Relaxed point defects in Hf9W4S (P63/mmc)

Each is one defect in a periodic cell, named by the atoms that it adds and removes. Nearby atoms may have rearranged, and its site needn't be the most stable one. Unless it was free, the lattice is the bulk crystal's, which may come from another functional.

One Hf vacancy (Hf53S6W24), relaxed in r2SCAN:
83
Lattice="8.6778 0 -8.5523 -4.3389 7.5152 -8.5523 4.3389 7.5152 8.5523" pbc="T T T"
W 4.37 7.53 -12.841
Hf 7.09 4.093 -10.695
W 2.903 6.692 -10.694
W 5.775 6.692 -10.687
Hf 0.006 6.846 -10.737
W 4.339 9.176 -10.69
Hf 5.947 11.593 -10.678
Hf 4.305 4.594 -8.992
Hf 1.736 8.983 -8.981
Hf 6.872 8.99 -8.988
W -4.305 7.529 -8.533
W 4.307 7.53 -8.54
Hf 8.708 2.95 -8.101
Hf 6.856 6.048 -8.104
Hf -1.726 6.081 -8.099
Hf 1.73 6.078 -8.109
Hf 4.312 10.461 -8.101
Hf 6.156 13.562 -8.107
W 7.237 0.835 -6.415
Hf 2.719 3.433 -6.419
Hf 5.902 3.417 -6.416
S 0 4.917 -6.414
S 8.663 5.046 -6.413
W 4.307 5.87 -6.419
Hf 8.676 8.178 -6.41
W -2.9 8.366 -6.413
W 2.9 8.366 -6.415
W 5.78 8.35 -6.413
Hf 1.556 10.912 -6.417
Hf 7.114 10.932 -6.413
S 4.354 12.561 -6.416
W 8.709 13.385 -6.41
Hf 0 2.912 -4.705
Hf 8.705 2.946 -4.727
Hf 6.861 6.047 -4.721
Hf 10.472 6.03 -4.71
Hf -1.73 6.078 -4.719
Hf 1.726 6.081 -4.729
Hf 4.309 10.465 -4.727
Hf 2.544 13.548 -4.721
Hf 6.161 13.563 -4.725
W 4.305 7.529 -4.295
Hf 4.3 4.595 -3.851
Hf 2.554 1.463 -3.837
Hf 6.145 1.475 -3.841
Hf -1.736 8.983 -3.847
Hf 1.727 8.985 -3.848
Hf 6.877 8.989 -3.833
Hf 10.466 8.972 -3.827
Hf 0.007 12.075 -3.836
Hf 8.712 12.109 -3.836
S 4.353 2.538 -2.167
Hf 1.594 4.086 -2.158
Hf 7.069 4.078 -2.151
W 0.013 1.653 -2.127
W 2.887 6.689 -2.146
W 5.762 6.687 -2.148
W 11.593 6.687 -2.128
Hf -0.006 6.846 -2.092
Hf 8.678 6.823 -2.138
W 4.326 9.169 -2.149
S 8.678 10.044 -2.138
S -0.014 10.053 -2.109
Hf 2.745 11.601 -2.118
Hf 5.927 11.608 -2.133
W 1.452 14.204 -2.13
Hf 2.612 1.47 -0.428
Hf 4.332 4.56 -0.44
Hf 1.785 8.979 -0.439
Hf 6.89 8.972 -0.449
Hf 10.479 8.989 -0.443
Hf 0.039 12.11 -0.425
W 4.337 7.504 -0.002
Hf 1.795 6.033 0.445
Hf 6.883 6.03 0.434
Hf 4.339 10.428 0.429
Hf 2.783 3.397 2.141
W 4.339 5.841 2.138
Hf 8.679 8.178 2.134
W 2.9 8.331 2.14
W 5.778 8.331 2.136
Hf 1.62 10.949 2.143
W 4.341 7.504 4.278

One W vacancy (Hf54S6W23), relaxed in r2SCAN:
83
Lattice="8.6778 0 -8.5523 -4.3389 7.5152 -8.5523 4.3389 7.5152 8.5523" pbc="T T T"
W 4.353 7.501 -12.831
Hf 7.088 4.087 -10.718
W 2.91 6.679 -10.68
W 5.773 6.679 -10.681
Hf 0.022 6.887 -10.7
W 4.327 9.165 -10.68
Hf 5.907 11.599 -10.651
Hf 4.33 4.564 -9.002
Hf 1.776 9.039 -8.994
Hf 6.839 8.995 -8.973
W 4.314 7.518 -8.533
Hf 8.64 2.928 -8.144
Hf 6.892 6.037 -8.111
Hf -1.744 6.07 -8.081
Hf 1.756 6.068 -8.094
Hf 4.266 10.475 -8.087
Hf 6.172 13.54 -8.122
W 7.249 0.807 -6.427
Hf 2.733 3.409 -6.428
Hf 5.901 3.396 -6.429
S -0.017 4.887 -6.417
S 8.727 4.958 -6.428
W 4.333 5.83 -6.422
Hf 8.679 8.201 -6.424
W -2.891 8.336 -6.42
W 2.88 8.321 -6.415
W 5.757 8.343 -6.412
Hf 0.026 8.413 -6.414
Hf 7.078 10.945 -6.414
S 4.422 12.565 -6.416
W 8.716 13.354 -6.418
Hf 6.887 6.035 -4.758
Hf 1.748 6.082 -4.755
Hf 0.011 2.881 -4.728
Hf 8.651 2.918 -4.718
Hf 10.499 5.981 -4.707
Hf -1.748 6.062 -4.724
Hf 4.29 10.481 -4.724
Hf 6.175 13.545 -4.708
Hf 2.616 13.481 -4.636
W 4.316 7.517 -4.3
Hf 2.55 1.428 -3.861
Hf 6.139 1.446 -3.853
Hf 4.309 4.549 -3.856
Hf 10.478 8.95 -3.853
Hf -1.806 9 -3.829
Hf 1.787 9.042 -3.824
Hf 6.866 8.991 -3.849
Hf 8.712 12.077 -3.839
Hf 0.03 11.991 -3.724
W 0 1.628 -2.152
S 4.327 2.403 -2.193
Hf 1.552 4.102 -2.184
Hf 7.081 4.082 -2.22
W 2.902 6.67 -2.168
W 5.783 6.667 -2.186
Hf 8.691 6.836 -2.175
W 4.348 9.157 -2.151
S 8.677 9.991 -2.153
W 11.603 6.647 -2.138
Hf -0.003 6.895 -2.115
S -0.027 9.891 -2.087
Hf 2.794 11.61 -2.053
Hf 5.942 11.602 -2.144
W 1.463 14.172 -2.119
Hf 4.344 4.495 -0.566
Hf 2.537 1.487 -0.459
Hf 6.908 8.937 -0.452
Hf 10.469 8.956 -0.46
Hf 1.816 8.96 -0.434
Hf 0.038 12.044 -0.434
W 4.368 7.459 -0.018
W 0.014 15.011 -0.006
Hf 6.95 5.964 0.337
Hf 1.819 6.006 0.415
Hf 4.373 10.395 0.437
Hf 2.58 3.416 2.127
Hf 4.406 5.698 2.131
Hf 8.688 8.117 2.129
W 2.934 8.298 2.131
W 5.793 8.284 2.123
Hf 1.642 10.934 2.139
W 4.366 7.454 4.271

One S vacancy (Hf54S5W24), relaxed in r2SCAN:
83
Lattice="8.6778 0 -8.5523 -4.3389 7.5152 -8.5523 4.3389 7.5152 8.5523" pbc="T T T"
W 4.343 7.531 -12.834
Hf 7.096 4.099 -10.654
W 2.913 6.692 -10.69
W 5.788 6.685 -10.672
Hf 0 6.843 -10.69
W 4.344 9.185 -10.708
Hf 5.921 11.614 -10.727
Hf 4.348 4.577 -8.991
Hf 1.803 8.987 -9.002
Hf 6.887 8.981 -9.004
W 8.674 0.016 -8.546
W 4.355 7.511 -8.546
Hf 1.797 6.043 -8.116
Hf -1.793 6.05 -8.116
Hf 4.348 10.457 -8.128
Hf 6.126 13.567 -8.128
Hf 8.675 3.026 -8.006
Hf 6.961 6.004 -8.006
W 7.235 0.841 -6.417
Hf 2.722 3.421 -6.413
Hf 5.877 3.393 -6.414
S 0 5.01 -6.409
W 4.346 5.846 -6.412
Hf 0.016 8.162 -6.413
Hf 8.678 8.245 -6.414
W 2.913 8.339 -6.414
W 5.788 8.344 -6.417
W -2.896 8.356 -6.412
Hf 1.617 10.936 -6.415
Hf 7.076 10.963 -6.415
S 4.339 12.525 -6.419
W 8.678 13.384 -6.414
Hf 8.681 3.026 -4.823
Hf 6.958 5.999 -4.823
Hf 10.394 6.004 -4.823
Hf -0.009 2.941 -4.701
Hf 1.796 6.037 -4.701
Hf -1.787 6.052 -4.701
Hf 4.343 10.453 -4.713
Hf 2.542 13.558 -4.713
Hf 6.132 13.566 -4.713
W 4.351 7.504 -4.282
Hf 2.536 1.471 -3.826
Hf 6.138 1.477 -3.837
Hf 4.344 4.575 -3.824
Hf -1.795 8.99 -3.824
Hf 1.797 8.975 -3.826
Hf 6.888 8.976 -3.837
Hf 10.468 8.981 -3.824
Hf -0.01 12.092 -3.837
Hf 8.684 12.099 -3.826
Hf 7.098 4.096 -2.175
W 5.782 6.676 -2.156
W 11.568 6.685 -2.156
Hf 8.676 6.836 -2.175
W -0.005 1.67 -2.12
S 4.339 2.49 -2.138
Hf 1.58 4.096 -2.101
W 2.895 6.676 -2.12
Hf 0.002 6.836 -2.101
W 4.339 9.162 -2.138
S 0.013 10.028 -2.138
S 8.664 10.028 -2.138
Hf 2.751 11.609 -2.138
Hf 5.927 11.609 -2.138
W 1.426 14.207 -2.138
Hf 4.334 4.575 -0.452
Hf 10.473 8.99 -0.452
Hf 2.54 1.477 -0.439
Hf 1.789 8.976 -0.439
Hf 6.881 8.975 -0.45
Hf -0.007 12.099 -0.45
W 4.327 7.504 0.006
Hf 6.882 6.037 0.425
Hf 4.334 10.453 0.437
Hf 1.719 5.999 0.546
Hf 2.801 3.393 2.138
W 4.332 5.846 2.136
Hf 8.662 8.162 2.137
W 2.89 8.344 2.141
W 5.765 8.339 2.138
Hf 1.602 10.963 2.139
W 4.323 7.511 4.27
